Relaxed point defects in Sc3Ag2Zn2 (I4/mmm)

Each is one defect in a periodic cell, named by the atoms that it adds and removes. Nearby atoms may have rearranged, and its site needn't be the most stable one. Unless it was free, the lattice is the bulk crystal's, which may come from another functional.

One Zn vacancy (Ag18Sc27Zn17), relaxed in r2SCAN:
62
Lattice="10.275 0 0 -5.1375 -5.1375 11.0533 0 -20.55 22.1067" pbc="T T T"
Ag 0 -3.417 6.297
Ag 3.409 -3.409 6.302
Ag 6.866 -3.409 6.302
Sc -1.715 -5.138 7.837
Sc 1.715 -5.138 7.837
Sc 5.138 -5.138 7.839
Zn 3.409 -6.866 9.401
Zn 6.866 -6.866 9.401
Zn 0 -6.843 9.417
Sc 1.694 -8.581 11.042
Sc 8.581 -8.581 11.042
Sc 5.138 -5.138 11.026
Sc 5.138 -8.552 11.057
Zn 3.424 -10.275 12.695
Zn 6.851 -10.275 12.695
Zn -3.419 -6.856 12.686
Zn 0 -6.851 12.695
Zn 3.419 -6.856 12.686
Zn 0 -10.275 12.752
Sc 1.715 -11.99 14.27
Sc 5.138 -11.987 14.269
Sc 8.56 -11.99 14.27
Sc -1.715 -8.56 14.27
Sc 1.715 -8.56 14.27
Sc 5.138 -8.563 14.269
Ag 0 -13.698 15.827
Ag 3.428 -13.703 15.815
Ag 6.847 -13.703 15.815
Ag -3.423 -10.275 15.827
Ag 0 -10.275 15.837
Ag 3.423 -10.275 15.827
Ag 5.138 -15.413 17.304
Ag 1.72 -15.413 17.351
Ag 8.555 -15.413 17.351
Ag -1.729 -12.004 17.355
Ag 1.729 -12.004 17.355
Ag 5.138 -11.995 17.351
Sc 0 -17.127 18.891
Sc 3.467 -17.083 18.92
Sc 6.808 -17.083 18.92
Sc -3.467 -13.742 18.92
Sc 0 -13.698 18.891
Sc 3.467 -13.742 18.92
Zn 1.729 -18.821 20.454
Zn 5.138 -18.845 20.47
Zn 8.546 -18.821 20.454
Zn -1.705 -15.413 20.47
Zn 1.705 -15.413 20.47
Sc 3.414 -20.55 22.111
Sc 6.861 -20.55 22.111
Sc 0 -17.136 22.111
Sc 3.443 -17.107 22.095
Sc 6.832 -17.107 22.095
Zn -1.718 -18.832 23.74
Zn 1.718 -18.832 23.74
Zn 5.138 -18.837 23.749
Sc 0 -20.55 25.27
Sc 3.426 -20.55 25.322
Sc 6.849 -20.55 25.322
Ag -1.71 -22.26 26.869
Ag 1.71 -22.26 26.869
Ag 5.138 -22.265 26.88
